Relaxed structures: Fm-3m Cu(111) on Im-3m V(110)

6 cells of Cu(111) on 5 of V(110), with [10-1] along [1-13]; the film is strained by −1.7% and −3.6% in the plane and +1.7% along its normal. The learned potential PET-MAD placed the film on the substrate, for up to three pairs of terminations. DFT then relaxed up to 6 Å on each side of the interface, with the rest of the substrate held and the rest of the film rigid, and the same atoms of each slab alone.

The interface (Cu36V30), relaxed in r2SCAN+rVV10:
66
Lattice="0.8599 4.8645 0 -6.0195 2.4322 0 0 0 36" pbc="T T F"
V -1.717 1.204 6.538
V -5.157 3.636 6.538
V -2.577 3.636 6.538
V 0.002 3.636 6.538
V -3.437 6.069 6.538
V -3.439 2.423 8.504
V -0.859 2.423 8.504
V -4.299 4.855 8.504
V -1.719 4.855 8.504
V -5.159 7.288 8.504
V -1.721 1.214 10.638
V -5.16 3.647 10.638
V -2.581 3.647 10.638
V -0.001 3.647 10.638
V -3.441 6.079 10.638
V -0.003 0.007 12.719
V -3.435 2.433 12.737
V -0.858 2.436 12.721
V -4.297 4.864 12.738
V -1.715 4.863 12.709
V -1.713 1.224 14.793
V -2.582 3.636 14.81
V -5.149 3.667 14.824
V 0.005 3.658 14.8
V -3.435 6.083 14.825
V -0.849 2.468 16.838
V -0.048 0.068 16.871
V -3.484 2.345 16.866
V -1.681 4.821 16.876
V -4.225 4.933 16.879
Cu -1.167 1.296 19.04
Cu -2.883 3.077 19.097
Cu -0.592 3.772 19.05
Cu -2.583 5.452 19.123
Cu -5.19 2.11 19.151
Cu -4.902 4.487 19.159
Cu -2.5 1.656 21.198
Cu -0.223 2.458 21.209
Cu -4.348 3.253 21.241
Cu -2.053 4.095 21.211
Cu 0.229 4.895 21.197
Cu -3.94 5.679 21.245
Cu -3.902 1.938 23.322
Cu -1.613 2.756 23.31
Cu -5.767 3.567 23.311
Cu -3.47 4.372 23.324
Cu -1.179 5.192 23.308
Cu -5.341 6 23.314
Cu -1.149 1.436 25.405
Cu -5.305 2.246 25.405
Cu -3.012 3.057 25.405
Cu -0.719 3.868 25.405
Cu -4.875 4.679 25.405
Cu -2.582 5.489 25.405
Cu -2.543 1.714 27.466
Cu -0.249 2.525 27.466
Cu -4.406 3.336 27.466
Cu -2.113 4.146 27.466
Cu 0.181 4.957 27.466
Cu -3.976 5.768 27.466
Cu -3.932 2 29.532
Cu -1.639 2.811 29.532
Cu -5.795 3.622 29.532
Cu -3.502 4.432 29.532
Cu -1.209 5.243 29.532
Cu -5.365 6.054 29.532

The strained slab of Fm-3m Cu(111) alone (Cu36), relaxed in r2SCAN+rVV10:
36
Lattice="0.8599 4.8645 0 -6.0195 2.4322 0 0 0 24" pbc="T T F"
Cu -1.087 1.353 6.798
Cu -5.243 2.164 6.799
Cu -2.95 2.974 6.798
Cu -0.657 3.785 6.799
Cu -4.813 4.596 6.799
Cu -2.52 5.407 6.798
Cu -2.483 1.645 8.873
Cu -0.19 2.456 8.873
Cu -4.346 3.266 8.874
Cu -2.053 4.077 8.873
Cu 0.24 4.888 8.873
Cu -3.916 5.698 8.874
Cu -3.893 1.939 10.955
Cu -1.599 2.75 10.954
Cu -5.756 3.561 10.955
Cu -3.462 4.371 10.955
Cu -1.169 5.182 10.954
Cu -5.326 5.993 10.955
Cu -1.131 1.423 13.034
Cu -5.287 2.234 13.034
Cu -2.994 3.045 13.034
Cu -0.701 3.855 13.034
Cu -4.857 4.666 13.034
Cu -2.564 5.477 13.034
Cu -2.525 1.702 15.094
Cu -0.232 2.512 15.094
Cu -4.388 3.323 15.094
Cu -2.095 4.134 15.094
Cu 0.198 4.944 15.094
Cu -3.958 5.755 15.094
Cu -3.914 1.987 17.16
Cu -1.621 2.798 17.16
Cu -5.777 3.609 17.16
Cu -3.484 4.42 17.16
Cu -1.191 5.23 17.16
Cu -5.347 6.041 17.16
